Relaxed point defects in FeNa2AlO4 (I-4)

Each is one defect in a periodic cell, named by the atoms that it adds and removes. Nearby atoms may have rearranged, and its site needn't be the most stable one. Unless it was free, the lattice is the bulk crystal's, which may come from another functional.

One O vacancy (Al8Fe8Na16O31, net moment 38 μB), relaxed in r2SCAN+U:
63
Lattice="-10.1728 0 0 0 -10.1728 0 5.0864 5.0864 7.928" pbc="T T T"
Na -7.563 -7.557 0.049
Fe -5.071 -5.052 0.09
Na -7.657 -2.541 0.17
O -4.163 -8.772 0.947
O -0.845 -6.418 1.024
O -5.866 -1.285 1.001
O -5.888 -6.39 1.124
O -9.328 -3.834 1.145
O -4.195 -3.706 1.082
O -0.957 -1.392 1.09
Al -0.141 -7.706 1.908
O -8.658 -7.966 2.019
Al -5.008 -7.642 2.028
Na -2.507 -5.042 1.997
Al -5.059 -2.481 2.014
Al -0.02 -2.549 2.023
Na -2.597 -0.026 1.982
Na -7.535 0.12 2.015
Na -7.559 -5.144 2.15
O -6.311 -3.315 2.94
O 1.227 -1.613 2.861
O -1.248 1.621 2.896
O -3.784 -6.745 2.961
O -1.188 -3.399 3.04
O -3.875 -1.671 3.042
O -6.068 1.63 3.053
Na -5.062 -5.037 3.847
Fe 2.519 -2.449 3.941
Fe 2.508 2.454 3.912
Fe -2.523 -2.53 4.036
Na 0.018 0.018 3.972
Fe -2.511 2.545 3.997
Na -5.051 -0.025 4.104
Na -0.065 -4.928 4.23
O -6.895 -6.119 4.708
O -1.63 -6.306 5.001
O -3.393 -3.904 4.995
O 1.64 -3.735 4.995
O -6.829 -1.149 5.012
O -3.341 1.221 5.018
O -1.652 -1.202 5.061
O 1.552 1.27 5.103
Na -5.182 2.543 5.592
Al 2.534 -5.008 5.842
Na -5.1 -2.549 5.831
Al -2.532 -5.105 5.968
Al -2.522 0.012 6.004
Al 2.5 0.079 5.969
Na 0.018 -2.451 6.068
Na -0.04 2.547 6.134
O 3.755 -4.17 6.826
O 1.343 4.298 6.829
O -1.32 -4.197 6.887
O -3.785 -0.869 6.882
O 3.784 0.899 6.894
O -3.682 4.177 6.938
O 1.353 -0.795 6.996
O -1.371 0.853 7.038
Fe 4.888 4.781 7.688
Na 2.55 -2.512 7.815
Na 2.516 2.565 7.85
Fe 0.043 -5.027 7.903
Fe -5.071 0.034 7.911
